Relaxed point defects in Cd2CuGaS4 (Pmn21)

Each is one defect in a periodic cell, named by the atoms that it adds and removes. Nearby atoms may have rearranged, and its site needn't be the most stable one. Unless it was free, the lattice is the bulk crystal's, which may come from another functional.

One Cu vacancy (Cd16Cu7Ga8S32), relaxed in r2SCAN:
63
Lattice="7.8234 6.8736 -6.4847 15.6467 0 -12.9695 -15.6467 -13.7472 0" pbc="T T T"
S 11.751 -2.508 -17.182
S 19.558 4.355 -17.198
Cd 5.831 -8.049 -16.223
Cd 13.668 -1.191 -16.208
Cu 15.647 2.346 -16.245
S 7.823 -4.331 -13.998
S 15.647 2.51 -13.944
S 1.956 -8.123 -13.675
S 5.875 -8.11 -13.664
S 9.768 -1.252 -13.667
S 13.704 -1.233 -13.663
Cu 3.92 -9.218 -13.005
Ga 0 -9.15 -12.967
Cd 1.942 -5.677 -12.951
Cd 5.928 -5.621 -13.014
Ga 7.823 -2.331 -12.984
Cu 11.739 -2.344 -13.027
Cd 9.766 1.198 -12.977
Cd 13.714 1.232 -12.909
S 0 -9.383 -10.735
S 3.912 -2.519 -10.713
S 7.823 -2.425 -10.694
S 11.719 4.366 -10.697
S -2.036 -12.509 -10.409
S 1.963 -5.65 -10.407
S 5.864 -5.621 -10.444
S 9.74 1.254 -10.43
Ga 3.914 -4.596 -9.762
Cu 0 -4.531 -9.772
Ga 11.708 2.26 -9.776
Cd -1.919 -8.144 -9.743
Cd 1.919 -8.144 -9.743
Cd 5.839 -1.199 -9.733
Cd 9.808 -1.199 -9.733
Cu 7.823 2.369 -9.749
S -3.935 -11.318 -7.482
S 0 -4.364 -7.461
S 3.915 -4.44 -7.479
S 7.823 2.506 -7.444
S -5.881 -8.106 -7.178
S -1.945 -8.126 -7.182
S 1.948 -1.236 -7.179
S 5.867 -1.249 -7.19
Cu -3.916 -9.217 -6.542
Cd -1.942 -5.675 -6.493
Ga 0 -2.277 -6.518
Cu 3.903 -2.344 -6.52
Cd 5.882 1.197 -6.466
Cd 1.896 1.253 -6.53
Ga 7.823 4.593 -6.503
Cd -5.89 -5.641 -6.424
S -7.823 -9.299 -4.218
S 0 -2.418 -4.23
S 1.959 1.252 -3.959
S -9.787 -12.523 -3.923
S -5.787 -5.635 -3.924
S -1.916 -5.62 -3.945
Cd -5.831 -8.049 -3.254
Ga -3.885 -4.613 -3.291
Ga 3.909 2.278 -3.277
Cd 1.979 -1.191 -3.239
S -11.738 -11.313 -0.994
S -3.889 -4.444 -0.997
